Relaxed structures from a DFT study of these cases:
- an N vacancy with added 2 H near the interface of SiO2 on GaN(1-100)
- an N vacancy near the interface of SiO2 on GaN(1-100)

They can include metastable forms and reference structures, such as a clean host or a free molecule. Learned potentials proposed many of the starting structures, and made any amorphous part.

A periodic cell (Ga80H6N79O70Si35, net moment 1 μB), relaxed in r2SCAN:
270
Lattice="12.7344 0 0 0 10.3688 0 -0.7418 0.9081 25.2844" pbc="T T T"
N 10.88 4.702 0.425
Ga 10.901 2.726 0.584
N 4.567 4.852 0.615
Ga 10.927 7.933 0.634
Ga 1.391 8.046 0.607
N 10.849 9.886 0.626
N 1.464 10.036 0.585
Ga 1.399 2.799 0.667
N 7.701 4.618 0.692
N 1.389 4.753 0.655
Ga 7.734 8.021 0.67
Ga 4.591 2.894 0.787
Ga 4.546 8.074 0.795
N 4.621 10.027 0.809
Ga 7.73 2.704 0.93
N 7.695 9.99 0.882
Ga 12.517 0.24 1.479
Ga 9.325 5.367 1.543
Ga 12.477 5.426 1.464
N 12.509 2.19 1.558
Ga 6.162 5.436 1.644
Ga 2.962 5.486 1.584
N 9.332 7.315 1.605
N 12.542 7.378 1.572
Ga 9.343 0.214 1.704
Ga 2.985 0.291 1.678
N 2.979 2.241 1.664
N 9.401 2.158 1.712
N 2.92 7.428 1.663
N 6.157 7.379 1.665
Ga 6.147 0.275 1.819
N 6.109 2.213 1.816
N 12.499 4.789 3.337
Ga 12.507 2.828 3.399
N 2.969 4.815 3.42
N 9.338 4.779 3.408
Ga 9.336 7.978 3.442
Ga 12.523 8.012 3.406
N 12.522 9.976 3.355
Ga 9.366 2.828 3.507
Ga 2.964 2.861 3.487
N 6.149 4.808 3.479
Ga 2.94 8.031 3.49
Ga 6.153 8.008 3.503
N 9.341 9.935 3.505
N 2.964 9.989 3.483
Ga 6.146 2.86 3.591
N 6.144 9.957 3.59
Ga 1.348 5.434 4.323
Ga 10.937 5.426 4.329
Ga 7.762 0.237 4.436
Ga 10.954 0.231 4.357
Ga 1.348 0.255 4.352
Ga 4.537 0.255 4.442
N 1.354 2.21 4.36
N 4.535 2.209 4.44
N 7.77 2.195 4.435
N 10.957 2.187 4.393
Ga 4.546 5.45 4.387
Ga 7.761 5.43 4.382
N 1.35 7.385 4.386
N 4.541 7.395 4.406
N 7.751 7.374 4.401
N 10.941 7.374 4.354
Ga 1.362 2.84 6.199
Ga 10.935 2.84 6.219
N 1.363 4.795 6.172
N 4.566 4.8 6.22
N 7.757 4.796 6.222
N 10.926 4.793 6.179
Ga 1.366 8.02 6.221
Ga 7.737 8.021 6.239
Ga 10.927 8.019 6.191
N 1.36 9.977 6.191
N 10.933 9.973 6.197
Ga 4.554 2.848 6.258
Ga 7.761 2.843 6.26
Ga 4.548 8.024 6.25
N 4.544 9.974 6.257
N 7.744 9.973 6.258
N 2.95 2.194 7.122
N 12.515 2.2 7.133
Ga 2.957 5.437 7.112
Ga 6.163 5.439 7.148
Ga 9.352 5.437 7.142
Ga 12.511 5.43 7.118
N 9.34 7.387 7.123
N 12.507 7.379 7.123
Ga 2.943 10.61 7.14
Ga 9.347 10.623 7.133
Ga 12.516 10.615 7.123
N 6.161 2.205 7.157
N 9.354 2.209 7.172
N 2.954 7.387 7.162
N 6.141 7.39 7.174
Ga 6.141 10.615 7.156
Ga 2.971 2.83 8.945
N 2.978 4.783 8.933
Ga -0.221 2.847 8.959
Ga 6.168 2.855 8.987
Ga 9.342 2.864 9.01
N -0.226 4.795 8.962
N 6.183 4.808 8.989
N 9.357 4.808 8.99
Ga -0.235 8.013 8.955
Ga 2.954 8.016 9.024
Ga 6.126 8.024 9.027
Ga 9.33 8.041 8.951
N -0.237 9.971 8.952
N 2.951 9.963 8.967
N 6.135 9.975 8.98
N 9.327 10 8.965
N 1.373 2.152 9.822
N 4.57 2.182 9.856
N 10.938 2.245 9.935
Ga 1.387 5.43 9.852
Ga 4.561 5.44 9.875
Ga 7.779 5.437 9.937
Ga 10.939 5.449 9.938
N 1.356 7.368 9.894
N 7.759 7.389 9.888
N 10.895 7.393 9.868
Ga 1.365 10.56 9.885
Ga 4.536 10.589 9.905
Ga 7.722 10.646 9.87
Ga 10.919 10.658 9.855
N 7.747 2.237 9.951
N 4.529 7.389 9.991
Ga 1.445 2.819 11.602
N 1.476 4.75 11.644
Ga 4.572 2.845 11.657
N 4.602 4.796 11.674
Ga 7.81 8.06 11.685
Ga 11.038 8.09 11.696
N 1.346 9.865 11.713
N 4.517 9.946 11.721
N 7.71 10.007 11.675
N 10.883 10.055 11.686
Ga 7.734 2.892 11.805
Ga 10.976 2.904 11.779
N 7.842 4.835 11.808
N 10.983 4.867 11.821
Ga 0.906 7.896 11.757
Ga 4.537 8.006 11.888
N 2.988 2.161 12.517
Ga -0.222 10.547 12.524
N -0.126 2.119 12.597
N 9.362 2.228 12.648
Ga 6.174 5.413 12.648
N 6.273 7.362 12.638
Ga 9.288 10.668 12.569
N 6.126 2.164 12.716
Ga -0.033 5.363 12.716
Ga 3.027 5.445 12.67
N 9.424 7.515 12.734
Ga 2.929 10.523 12.702
Ga 6.109 10.565 12.655
Ga 9.408 5.521 12.831
N 3.239 7.304 13.211
H 9.362 2.496 13.634
H 12.035 7.031 13.8
Si 2.953 2.83 14.144
O 2.888 4.413 14.137
Si 0.117 2.7 14.231
O -0.191 4.262 14.222
O 6.014 4.446 14.18
O 6.044 9.578 14.19
O 9.194 9.898 14.19
H 2.779 10.22 14.182
Si 5.809 2.871 14.319
Si 6.34 8.006 14.28
Si 9.174 8.305 14.33
O -0.345 9.472 14.386
O 9.426 5.223 14.641
O 1.58 2.257 14.796
O 4.338 2.349 14.815
Si 3.679 7.437 14.928
O 7.797 7.712 14.922
Si 11.88 7.931 14.937
H 12.245 10.2 15.027
O 11.85 1.724 15.091
O 5.274 7.095 15.075
O 6.771 2.249 15.427
O 10.35 7.973 15.395
O 3.688 8.906 15.699
O 2.855 6.455 15.935
O 0.009 7.299 16.098
Si 9.39 4.726 16.165
O 10.279 3.376 16.255
Si 11.341 2.243 16.547
O 7.938 4.22 16.656
Si 7.284 2.765 16.866
O 8.198 1.498 17.229
O 10.748 0.965 17.328
O -0.133 2.849 17.331
O 9.911 5.734 17.329
Si 3.931 9.195 17.284
Si 2.851 6.454 17.566
O 2.824 10.337 17.639
Si 0.134 7.601 17.689
O 0.414 9.201 17.677
O 3.683 7.766 18.021
O 5.317 9.678 18
O 6.239 2.984 18.064
O 1.341 6.635 18.148
Si 9.371 1.047 18.193
O 3.521 5.14 18.225
O 11.54 7.329 18.534
Si 1.491 10.075 18.509
Si 10.176 6.478 18.738
Si 0.412 2.604 18.832
O 9.075 9.985 18.802
O 0.848 1.071 19.015
O 1.636 3.581 19.029
O 8.933 7.438 19.126
O 9.525 2.235 19.284
O 4.107 2.768 19.393
Si 3.119 4.038 19.353
Si 5.704 2.558 19.52
Si 5.664 9.853 19.602
O 1.873 9.125 19.727
Si 8.582 8.849 19.827
O 6.067 1.028 19.85
O 12.014 2.965 19.905
O 10.429 5.518 20.028
O 6.971 8.973 20.03
Si 10.633 2.357 20.463
O 4.366 9.541 20.547
O 6.335 3.43 20.739
O 3.133 4.646 20.841
O 10.919 0.847 20.924
O 3.278 7.219 20.856
Si 2.953 8.784 20.857
O 8.149 5.285 21.204
O 5.466 5.85 21.214
O 9.459 9.029 21.198
Si 9.737 4.994 21.399
O 10.036 3.402 21.535
Si 3.865 5.896 21.518
Si 6.65 4.787 21.554
O 12.089 8.946 21.781
Si 10.736 9.86 21.787
O 2.102 9.115 22.182
O 10.346 5.682 22.762
Si 0.608 9.264 22.799
O 3.467 5.832 23.096
O 0.327 10.854 23.102
O 6.627 4.68 23.176
O 10.531 10.411 23.287
O 2.634 0.91 23.824
O 8.216 11.045 23.799
O 8.259 6.583 23.925
O 5.432 11.093 23.867
Si 9.863 6.445 24.118
O 5.623 6.847 24.126
Si 1.096 1.289 24.246
Si 6.876 5.859 24.249
O 0.551 8.409 24.163
Si 9.751 1.03 24.265
O 0.776 2.851 24.346
O 10.103 2.593 24.353
Si 4.031 6.649 24.36
O 10.425 7.913 24.351
H 7.054 8.738 24.446
Si 6.868 1.179 24.525
Si 4.035 1.319 24.485
O 4.084 2.915 24.527
O 3.471 8.13 24.508
O 6.981 2.751 24.648
H 0.677 6.008 24.976

A periodic cell (Ga80H6N79O70Si35, charge +1), relaxed in r2SCAN:
270
Lattice="12.7344 0 0 0 10.3688 0 -0.7418 0.9081 25.2844" pbc="T T T"
N 10.879 4.698 0.432
Ga 10.902 2.724 0.583
N 4.565 4.85 0.611
Ga 10.929 7.93 0.628
Ga 1.393 8.046 0.604
N 10.851 9.883 0.626
N 1.465 10.035 0.587
Ga 1.4 2.799 0.664
N 7.699 4.619 0.695
N 1.389 4.752 0.656
Ga 7.737 8.021 0.67
Ga 4.591 2.893 0.784
Ga 4.547 8.072 0.788
N 4.621 10.025 0.81
Ga 7.731 2.705 0.93
N 7.697 9.989 0.884
Ga 12.518 0.24 1.474
Ga 9.325 5.367 1.543
Ga 12.477 5.427 1.461
N 12.511 2.19 1.561
Ga 6.159 5.437 1.64
Ga 2.962 5.488 1.579
N 9.337 7.315 1.61
N 12.543 7.378 1.574
Ga 9.346 0.213 1.702
Ga 2.986 0.292 1.675
N 2.979 2.242 1.667
N 9.402 2.157 1.716
N 2.922 7.429 1.664
N 6.158 7.38 1.666
Ga 6.149 0.275 1.817
N 6.11 2.214 1.818
N 12.503 4.794 3.342
Ga 12.51 2.832 3.397
N 2.971 4.821 3.424
N 9.341 4.782 3.415
Ga 9.344 7.981 3.442
Ga 12.527 8.017 3.403
N 12.526 9.981 3.359
Ga 9.37 2.83 3.506
Ga 2.967 2.866 3.484
N 6.15 4.813 3.483
Ga 2.945 8.037 3.486
Ga 6.159 8.012 3.499
N 9.348 9.938 3.51
N 2.968 9.994 3.486
Ga 6.149 2.864 3.589
N 6.15 9.961 3.594
Ga 1.352 0.263 4.346
Ga 1.351 5.442 4.32
Ga 10.942 5.431 4.327
Ga 7.769 0.242 4.434
Ga 10.96 0.236 4.356
Ga 4.544 0.263 4.438
N 1.357 2.218 4.366
N 4.538 2.217 4.446
N 7.774 2.2 4.439
N 10.962 2.192 4.4
Ga 7.764 5.436 4.378
Ga 4.547 5.457 4.386
N 1.355 7.392 4.389
N 4.546 7.402 4.409
N 7.758 7.38 4.407
N 10.95 7.38 4.365
Ga 10.94 2.849 6.217
Ga 1.366 2.855 6.197
N 1.367 4.809 6.181
N 4.566 4.814 6.231
N 7.76 4.804 6.227
N 10.933 4.803 6.188
Ga 1.375 8.036 6.214
Ga 4.559 8.037 6.242
Ga 7.751 8.03 6.237
Ga 10.942 8.028 6.196
N 1.369 9.992 6.196
N 10.945 9.982 6.207
Ga 4.56 2.862 6.255
Ga 7.767 2.852 6.256
N 4.554 9.988 6.261
N 7.757 9.981 6.265
Ga -0.209 0.261 7.121
Ga 2.954 0.264 7.13
Ga 9.359 0.261 7.134
N 2.954 2.217 7.132
N 12.521 2.214 7.145
Ga 9.355 5.445 7.136
Ga 12.516 5.446 7.116
Ga 2.957 5.455 7.115
Ga 6.168 5.452 7.144
N -0.209 7.396 7.147
N 9.356 7.396 7.136
Ga 6.153 0.261 7.152
N 6.166 2.218 7.162
N 9.36 2.216 7.178
N 2.962 7.405 7.162
N 6.152 7.403 7.174
Ga 2.979 2.864 8.943
Ga -0.219 2.867 8.959
Ga 6.174 2.871 8.983
Ga 9.343 2.866 9.006
N -0.223 4.817 8.979
N 2.964 4.816 8.96
N 6.18 4.825 8.995
N 9.357 4.813 8.994
Ga -0.198 8.037 8.971
Ga 6.146 8.044 9.014
Ga 9.352 8.049 8.956
Ga 2.976 8.051 9.002
N -0.212 9.993 8.967
N 2.965 9.999 8.967
N 6.15 9.994 8.986
N 9.346 10.006 8.98
N 1.379 2.21 9.844
N 4.574 2.215 9.863
N 10.941 2.238 9.943
Ga 7.778 5.445 9.931
Ga 1.376 5.481 9.862
Ga 4.562 5.472 9.867
Ga 10.932 5.457 9.922
N 1.402 7.416 9.935
N 7.776 7.398 9.885
N 10.932 7.402 9.887
Ga 1.388 10.616 9.872
Ga 4.552 10.624 9.895
Ga 10.937 10.648 9.863
Ga 7.737 10.657 9.874
N 7.751 2.246 9.958
N 4.542 7.421 9.976
Ga 1.433 2.881 11.616
Ga 4.578 2.881 11.658
N 4.57 4.837 11.677
N 1.387 4.864 11.707
Ga 11.083 8.042 11.706
Ga 7.815 8.069 11.672
N 1.387 9.955 11.717
N 4.525 9.991 11.72
N 7.73 10.014 11.686
N 10.934 10.007 11.716
Ga 7.731 2.888 11.808
Ga 10.941 2.875 11.771
N 7.817 4.836 11.807
N 10.914 4.848 11.817
Ga 1.117 8.006 11.806
Ga 4.531 8.052 11.847
N 2.982 2.245 12.526
Ga -0.195 10.597 12.503
N -0.13 2.162 12.608
Ga 6.156 5.433 12.641
N 6.25 7.385 12.604
Ga 9.312 10.633 12.595
N 6.121 2.187 12.722
N 9.355 2.199 12.659
Ga -0.185 5.228 12.726
Ga 3.01 5.478 12.668
N 9.441 7.498 12.729
Ga 2.964 10.613 12.71
Ga 6.125 10.588 12.657
Ga 9.348 5.511 12.848
N 3.087 7.387 13.135
H 9.366 2.47 13.646
H 12.071 6.795 13.888
Si 2.955 2.896 14.164
O 2.874 4.481 14.155
O 6.021 4.476 14.178
Si 6.305 8.018 14.248
O 6.035 9.593 14.186
O 9.222 9.857 14.214
H 2.802 10.295 14.184
Si 0.111 2.69 14.266
Si 5.817 2.901 14.329
O -0.223 4.259 14.276
Si 9.167 8.265 14.331
O -0.289 9.238 14.406
O 9.416 5.214 14.649
O 1.589 2.302 14.812
O 4.337 2.404 14.823
Si 3.589 7.497 14.902
O 7.76 7.69 14.884
O 5.174 7.103 14.957
Si 11.886 7.75 15
O 11.869 1.678 15.089
H -0.358 9.934 15.088
O 6.776 2.27 15.43
O 10.34 7.856 15.366
O 3.661 8.947 15.68
O 2.777 6.511 15.911
O 10.246 3.319 16.186
Si 9.394 4.699 16.176
O -0.048 7.114 16.189
Si 11.307 2.194 16.534
O 7.941 4.218 16.682
Si 7.278 2.764 16.886
O 8.17 1.482 17.245
O 10.709 0.909 17.291
O -0.202 2.841 17.338
O 9.954 5.689 17.339
Si 3.918 9.205 17.278
Si 2.843 6.446 17.553
O 0.424 9.133 17.625
O 2.801 10.331 17.637
Si 0.128 7.538 17.751
O 3.69 7.755 17.982
O 5.307 9.682 17.98
O 6.225 2.992 18.072
Si 9.355 1.019 18.192
O 3.514 5.111 18.164
O 1.36 6.606 18.206
Si 1.46 10.042 18.487
O 11.536 7.308 18.604
Si 0.389 2.578 18.823
Si 10.17 6.442 18.762
O 9.056 9.961 18.807
O 0.778 1.026 18.965
O 1.643 3.526 18.971
O 8.921 7.409 19.117
O 9.557 2.225 19.253
Si 3.107 4.027 19.32
O 4.105 2.767 19.402
Si 5.7 2.549 19.53
Si 5.655 9.846 19.589
O 1.845 9.1 19.709
O 6.071 1.017 19.835
Si 8.566 8.819 19.828
O 12.03 2.944 19.936
O 10.412 5.476 20.042
O 6.951 8.948 20.014
Si 10.635 2.335 20.464
O 4.34 9.554 20.514
O 6.335 3.402 20.756
O 3.089 4.671 20.793
O 3.288 7.228 20.849
Si 2.937 8.785 20.844
O 10.899 0.818 20.91
O 8.137 5.264 21.219
O 5.449 5.818 21.199
O 9.444 8.998 21.197
Si 9.722 4.959 21.416
O 10.018 3.365 21.538
Si 3.849 5.89 21.501
Si 6.636 4.767 21.564
O 12.079 8.933 21.783
Si 10.72 9.837 21.786
O 2.088 9.121 22.167
O 10.338 5.65 22.774
Si 0.598 9.262 22.798
O 3.461 5.825 23.082
O 0.319 10.852 23.104
O 6.606 4.676 23.186
O 10.521 10.4 23.283
O 2.632 0.904 23.824
O 8.214 11.043 23.8
O 8.256 6.575 23.926
O 5.432 11.09 23.869
Si 9.86 6.434 24.12
O 5.618 6.849 24.126
Si 1.095 1.287 24.244
O 0.551 8.407 24.162
Si 9.75 1.026 24.262
O 0.777 2.849 24.347
Si 6.87 5.859 24.251
Si 4.025 6.644 24.349
O 10.106 2.589 24.355
O 10.426 7.901 24.35
H 7.062 8.731 24.448
Si 6.868 1.178 24.526
Si 4.033 1.317 24.483
O 4.082 2.912 24.526
O 3.462 8.123 24.505
O 6.984 2.75 24.65
H 0.676 6.007 24.977

A periodic cell (Ga80H6N79O70Si35, charge +3), relaxed in r2SCAN:
270
Lattice="12.7344 0 0 0 10.3688 0 -0.7418 0.9081 25.2844" pbc="T T T"
N 10.863 4.713 0.524
Ga 10.89 2.739 0.607
Ga 1.391 2.801 0.634
N 1.374 4.757 0.648
N 4.562 4.841 0.597
Ga 10.926 7.942 0.628
Ga 1.386 8.048 0.599
N 10.844 9.897 0.628
N 1.455 10.032 0.575
N 7.699 4.63 0.712
Ga 7.734 8.023 0.666
Ga 4.538 8.061 0.748
Ga 4.584 2.888 0.758
N 4.613 10.017 0.794
Ga 7.723 2.71 0.92
N 7.691 9.985 0.885
Ga 12.515 0.25 1.458
Ga 12.478 5.442 1.478
Ga 2.958 5.49 1.549
Ga 2.979 0.295 1.649
N 2.97 2.246 1.648
N 12.51 2.198 1.558
Ga 6.147 5.442 1.625
Ga 9.308 5.385 1.577
N 9.334 7.33 1.621
N 12.54 7.392 1.583
Ga 9.336 0.222 1.696
N 9.387 2.164 1.726
N 2.92 7.43 1.651
N 6.147 7.383 1.651
Ga 6.138 0.278 1.796
N 6.099 2.216 1.806
Ga 12.51 2.849 3.384
N 2.965 4.835 3.409
N 9.335 4.798 3.443
N 12.505 4.81 3.358
Ga 9.344 8.003 3.438
Ga 12.525 8.04 3.397
N 12.523 10 3.358
Ga 9.362 2.847 3.502
Ga 2.962 2.88 3.455
N 6.143 4.827 3.48
Ga 6.153 8.027 3.473
Ga 2.942 8.052 3.461
N 2.963 10.008 3.474
N 9.346 9.956 3.514
Ga 6.141 2.878 3.566
N 6.145 9.974 3.585
Ga 1.351 0.285 4.323
Ga 10.959 0.261 4.339
Ga 1.355 5.464 4.302
Ga 10.942 5.455 4.321
Ga 4.538 0.283 4.408
Ga 7.761 0.263 4.411
N 1.356 2.238 4.36
N 4.53 2.235 4.432
N 7.763 2.219 4.434
N 10.96 2.215 4.398
Ga 4.538 5.475 4.358
Ga 7.752 5.457 4.365
N 1.354 7.414 4.391
N 4.541 7.419 4.397
N 7.753 7.4 4.4
N 10.952 7.403 4.377
Ga 1.367 2.887 6.172
Ga 4.554 2.891 6.225
Ga 7.758 2.881 6.232
Ga 10.94 2.882 6.198
N 1.368 4.841 6.18
N 4.557 4.842 6.221
N 7.754 4.833 6.228
N 10.938 4.836 6.196
Ga 1.374 8.071 6.198
Ga 4.557 8.068 6.209
Ga 7.751 8.062 6.21
Ga 10.951 8.063 6.19
N 1.369 10.024 6.194
N 4.553 10.015 6.247
N 10.947 10.014 6.211
N 7.755 10.009 6.258
Ga -0.206 0.302 7.097
Ga 2.958 0.305 7.095
Ga 6.15 0.296 7.119
Ga 9.354 0.299 7.102
N 2.952 2.254 7.124
N 6.159 2.251 7.15
N 12.521 2.252 7.139
Ga 2.955 5.488 7.094
Ga 6.155 5.486 7.107
Ga 9.352 5.48 7.101
Ga 12.525 5.49 7.091
N 9.36 7.43 7.135
N 9.354 2.252 7.167
N -0.199 7.44 7.182
N 2.962 7.437 7.154
N 6.151 7.434 7.156
Ga -0.214 2.918 8.93
Ga 2.983 2.917 8.917
Ga 9.351 8.094 8.926
Ga 6.165 2.909 8.952
Ga 9.33 2.913 8.972
N -0.21 4.872 8.974
N 2.959 4.869 8.964
N 6.162 4.862 8.976
N 9.354 4.864 8.986
Ga -0.172 8.103 8.99
Ga 2.996 8.095 8.958
Ga 6.149 8.092 8.965
N 2.978 10.04 8.952
N 6.152 10.037 8.97
N 9.341 10.044 8.974
N -0.204 10.051 8.981
N 1.38 2.271 9.835
Ga 1.418 10.692 9.819
Ga 7.729 10.709 9.845
Ga 10.922 10.714 9.807
N 4.572 2.266 9.855
N 7.745 2.294 9.944
N 10.933 2.29 9.918
Ga 1.38 5.537 9.858
Ga 4.56 5.517 9.85
Ga 7.748 5.496 9.856
Ga 10.947 5.507 9.857
N 7.778 7.445 9.874
N 10.949 7.458 9.927
Ga 4.562 10.68 9.867
N 1.433 7.483 9.992
N 4.554 7.467 9.954
Ga 4.578 2.929 11.643
Ga 1.438 2.972 11.589
Ga 7.742 8.148 11.639
Ga 10.908 2.936 11.724
N 1.354 4.937 11.71
N 4.564 4.887 11.677
Ga 10.869 8.168 11.671
N 1.431 10.044 11.72
N 4.532 10.048 11.701
N 7.725 10.077 11.674
N 10.928 10.072 11.729
Ga 7.699 2.913 11.785
N 7.769 4.871 11.77
N 10.915 4.901 11.783
Ga 1.623 8.139 11.799
Ga 4.593 8.114 11.791
Ga -0.175 10.775 12.29
N -0.153 2.267 12.55
N 2.974 2.325 12.511
Ga 9.32 5.628 12.511
O -0.118 7.566 12.525
N 9.338 2.273 12.645
Ga 2.997 5.497 12.64
N 6.238 7.421 12.592
Ga 9.288 10.72 12.598
N 6.106 2.233 12.726
Ga 6.126 5.47 12.657
N 9.365 7.543 12.737
Ga 6.12 10.642 12.66
Ga 3.013 10.73 12.721
Ga -0.203 5.246 12.759
N 3.055 7.455 13.051
H -0.155 7.796 13.466
H 9.361 2.533 13.633
H 11.654 6.413 14.002
O 2.821 4.541 14.145
Si 2.913 2.956 14.158
O 6.09 4.499 14.19
Si 6.26 8.045 14.243
O 6.008 9.619 14.172
O 9.154 9.924 14.2
H 2.862 10.336 14.178
Si 0.052 2.682 14.258
Si 5.803 2.932 14.349
O -0.257 4.256 14.294
Si 9.109 8.348 14.358
O 1.547 2.304 14.748
O 4.301 2.485 14.812
O 5.104 7.097 14.873
Si 3.533 7.54 14.891
O 7.717 7.705 14.88
O 11.734 1.697 15.004
O 9.951 5.355 15.28
O 10.33 7.952 15.323
O 6.702 2.217 15.445
Si 11.07 6.527 15.351
O 3.652 8.962 15.673
O 2.653 6.545 15.818
O -0.473 6.618 16.37
Si 11.458 1.948 16.606
O 8.085 4.028 16.569
O 10.538 3.254 16.681
Si 9.583 4.521 16.675
Si 7.342 2.615 16.873
O 8.262 1.328 17.107
O 0.147 2.329 17.228
O 10.756 0.711 17.344
Si 3.874 9.126 17.304
Si 2.761 6.352 17.474
O 0.418 8.911 17.503
O 2.724 10.2 17.683
Si 0.006 7.361 17.759
O 9.886 5.529 17.86
O 3.662 7.625 17.903
O 3.404 4.972 18.011
O 5.266 9.597 17.989
O 6.433 2.935 18.139
O 1.285 6.452 18.127
Si 9.353 0.859 18.181
Si 1.384 9.793 18.496
Si 0.485 2.291 18.823
O 11.515 7.33 18.786
O 8.958 9.824 18.799
O 1.719 3.245 19.059
O 0.739 0.733 19.152
Si 10.21 6.448 19.159
O 9.468 2.068 19.259
Si 3.132 3.947 19.27
O 4.236 2.787 19.358
O 8.9 7.333 19.426
Si 5.803 2.5 19.567
O 1.801 8.774 19.649
Si 5.594 9.801 19.604
O 11.961 2.829 19.665
O 6.094 0.946 19.815
Si 8.479 8.801 19.956
O 6.858 8.882 20.084
Si 10.643 2.228 20.382
O 10.613 5.548 20.415
O 4.221 9.603 20.458
O 3.111 4.693 20.692
O 6.43 3.277 20.84
Si 2.903 8.706 20.828
O 10.972 11.103 20.846
O 3.465 7.223 20.908
O 5.53 5.687 21.171
O 8.241 5.102 21.315
O 9.344 9.094 21.304
O 10.136 3.235 21.529
Si 3.934 5.822 21.482
Si 6.711 4.665 21.619
Si 9.814 4.821 21.614
O 12.015 8.872 21.829
Si 10.704 9.838 21.817
O 2.028 9.075 22.115
Si 0.564 9.222 22.797
O 10.367 5.438 23.017
O 3.53 5.741 23.061
O 0.318 10.819 23.087
O 6.625 4.668 23.238
O 10.544 10.468 23.288
O 2.626 0.883 23.807
O 8.212 11.039 23.801
O 8.274 6.585 23.947
O 5.428 11.073 23.861
O 5.627 6.859 24.127
Si 1.087 1.269 24.219
Si 9.865 6.407 24.214
O 0.552 8.381 24.171
Si 9.737 1.056 24.269
O 0.764 2.831 24.328
Si 6.883 5.876 24.268
Si 4.033 6.616 24.32
O 10.065 2.623 24.373
O 10.444 7.881 24.371
H 7.08 8.731 24.446
Si 6.861 1.166 24.521
Si 4.026 1.305 24.462
O 4.072 2.9 24.507
O 3.441 8.086 24.476
O 6.972 2.735 24.655
H 0.647 6.026 24.973
